Relaxed surfaces of KBa3Hf2Nb2O12 (P-4m2)

Miller indices refer to the conventional cell with roughly a = 5.8 Å, c = 8.2 Å. A slab's termination, or an adsorbate's site, needn't be the most stable one. Unless it was free, the lattice is the bulk crystal's, which may come from another functional.

A (001) slab (6 Ba, 4 Hf, 2 K, 4 Nb and 24 O atoms), relaxed in r2SCAN+rVV10 with the first 20 atoms held:
40
Lattice="5.8039 0 0 0 5.8039 0 0 0 30.2369" pbc="T T F"
Ba 0 0 12.049
O 2.902 0 12.02
Ba 2.902 2.902 12.049
O 0 2.902 12.077
Hf 2.902 0 14.124
O 1.44 1.489 14.08
O 4.364 1.489 14.08
Nb 0 2.902 14.124
O 1.44 4.314 14.08
O 4.364 4.314 14.08
O 0 2.902 16.113
K 0 0 16.155
O 2.902 0 16.198
Ba 2.902 2.902 16.155
Nb 2.902 0 18.186
O 1.489 1.44 18.231
O 4.314 1.44 18.231
Hf 0 2.902 18.186
O 1.489 4.364 18.231
O 4.314 4.364 18.231
O 0 2.902 7.919
K 0 0 7.956
O 2.902 0 8.019
Ba 2.902 2.902 7.989
Nb 2.902 0 9.898
Hf 0 2.902 9.879
O 1.505 1.445 10.01
O 4.299 1.445 10.01
O 1.505 4.359 10.01
O 4.299 4.359 10.01
Ba 0 0 20.284
O 2.902 0 20.295
O 0 2.902 20.305
Ba 2.902 2.902 20.306
Nb 0 2.902 22.222
Hf 2.902 0 22.26
O 1.423 1.478 22.313
O 4.381 1.478 22.313
O 1.423 4.326 22.313
O 4.381 4.326 22.313

A (102) slab (12 Ba, 8 Hf, 4 K, 8 Nb and 48 O atoms), relaxed in r2SCAN+rVV10 with the first 36 atoms held:
80
Lattice="5.8039 0 0 0 14.2193 0 0 0 29.2164" pbc="T T F"
Hf 2.902 1.178 12.084
O 0 4.729 12.079
Ba 2.902 4.746 12.102
Nb 2.902 8.314 12.12
O 0 11.88 12.137
Ba 2.902 11.855 12.102
O 1.489 7.112 12.915
O 4.314 7.112 12.915
O 1.44 14.207 12.981
O 4.364 14.207 12.981
O 2.902 9.462 13.743
Ba 0 2.377 13.778
O 2.902 2.393 13.801
Hf 0 5.944 13.796
K 0 9.486 13.778
Nb 0 13.028 13.76
O 1.489 4.725 14.604
O 4.314 4.725 14.604
O 1.44 11.901 14.612
O 4.364 11.901 14.612
Hf 2.902 10.66 15.436
O 0 14.211 15.431
Ba 2.902 0.008 15.454
Nb 2.902 3.576 15.472
O 0 7.142 15.489
Ba 2.902 7.117 15.454
O 1.489 2.374 16.267
O 4.314 2.374 16.267
O 1.44 9.469 16.333
O 4.364 9.469 16.333
Hf 0 1.206 17.148
K 0 4.748 17.13
O 2.902 4.724 17.095
Nb 0 8.29 17.112
Ba 0 11.858 17.13
O 2.902 11.875 17.153
O 2.902 7.057 7.461
O 2.903 14.047 7.511
Ba 2.919 9.285 8.517
Ba 2.899 2.224 8.681
O 0.005 2.234 8.89
Hf 2.902 5.832 8.881
O 5.778 9.217 8.898
Nb 2.902 12.948 8.926
O 1.41 4.673 9.442
O 4.391 4.668 9.44
O 1.45 11.832 9.361
O 4.359 11.844 9.368
Nb 0 3.426 10.292
Hf 0 10.551 10.312
O 2.898 14.213 10.335
O 2.905 7.117 10.358
Ba 0.001 7.132 10.497
K 5.803 14.205 10.505
O 1.472 2.404 11.225
O 4.333 2.402 11.223
O 1.511 9.482 11.223
O 4.287 9.489 11.232
O 1.473 14.213 17.944
O 4.329 14.217 17.946
O 1.424 7.174 17.988
O 4.39 7.158 17.968
Ba 2.903 2.408 18.717
Ba 2.9 9.525 18.772
O 0.007 2.375 18.905
Hf 2.902 6.08 18.917
O 5.798 9.509 18.881
Nb 2.901 13.197 18.948
O 1.533 11.908 19.735
O 4.274 11.914 19.737
O 4.3 4.745 19.843
O 1.487 4.775 19.853
O 2.899 0.234 20.264
Nb 0 3.704 20.268
O 2.959 7.397 20.342
Hf 5.803 10.839 20.335
Ba 5.765 7.37 20.744
K 0.003 0.245 20.809
O 5.801 9.603 21.748
O 0.001 2.825 21.793

A (210) slab (12 Ba, 8 Hf, 4 K, 8 Nb and 48 O atoms), relaxed in r2SCAN+rVV10 with the first 30 atoms held:
80
Lattice="8.2125 0 0 0 12.978 0 0 0 26.2027" pbc="T T F"
Hf 2.031 0 11.172
O 4.135 0 11.172
Nb 6.182 0 11.172
O 8.17 0 11.172
Ba 0 6.489 11.172
Ba 4.106 6.489 11.172
O 6.137 1.907 11.828
O 2.076 8.429 11.781
O 6.137 8.406 11.848
O 2.076 1.974 11.85
O 0.043 3.893 12.47
Nb 2.031 3.893 12.47
O 4.078 3.893 12.47
Hf 6.181 3.893 12.47
K 0 10.382 12.47
Ba 4.106 10.382 12.47
O 2.076 5.813 13.089
O 6.137 5.88 13.111
O 6.137 12.358 13.091
O 2.076 12.336 13.158
Ba 0 1.298 13.767
Ba 4.106 1.298 13.767
Hf 2.031 7.787 13.767
O 4.135 7.787 13.767
Nb 6.182 7.787 13.767
O 8.17 7.787 13.767
O 2.076 3.237 14.377
O 6.137 3.215 14.444
O 6.137 9.694 14.423
O 2.076 9.761 14.446
O 2.035 10.01 8.137
O 6.191 10.228 8.097
O 0.039 4.999 8.391
O 4.065 4.966 8.581
Ba 4.107 11.663 8.569
Ba 8.203 11.716 8.581
Hf 2.118 5.342 8.71
Nb 6.359 5.327 8.696
O 6.104 7.133 9.041
O 2.144 0.615 9.254
O 6.093 0.576 9.336
O 2.069 7.132 9.299
Hf 6.163 9.17 9.703
Nb 2.027 9.191 9.774
Ba 4.112 2.436 9.85
K 0.013 2.459 9.857
O 0.048 9.083 9.907
O 4.061 9.135 9.924
O 6.16 4.423 10.406
O 2.006 4.506 10.462
O 2.062 10.98 10.609
O 6.133 11.064 10.656
Ba 4.114 5.182 15.042
K 8.21 5.201 15.014
O 4.074 11.754 15.037
Nb 2.025 11.6 15.094
Hf 6.188 11.611 15.093
O 0.054 11.692 15.092
O 6.138 7.002 15.646
O 2.071 7.018 15.702
O 2.074 0.625 15.814
O 6.158 0.684 15.87
O 4.126 2.457 16.344
O 8.191 2.475 16.334
Hf 2.053 2.671 16.269
Nb 6.225 2.658 16.276
Ba 4.15 9.077 16.8
Ba 8.157 9.163 16.929
O 2.154 11.101 16.937
O 6.043 11.104 17.017
O 6.141 4.254 17.24
O 2.099 4.402 17.227
O 0.056 6.324 17.514
O 4.072 6.322 17.47
Nb 2.016 6.411 17.486
Hf 6.166 6.401 17.536
K 0.002 12.856 17.524
Ba 4.134 12.855 17.455
O 6.177 8.167 18.238
O 2.071 8.018 18.342
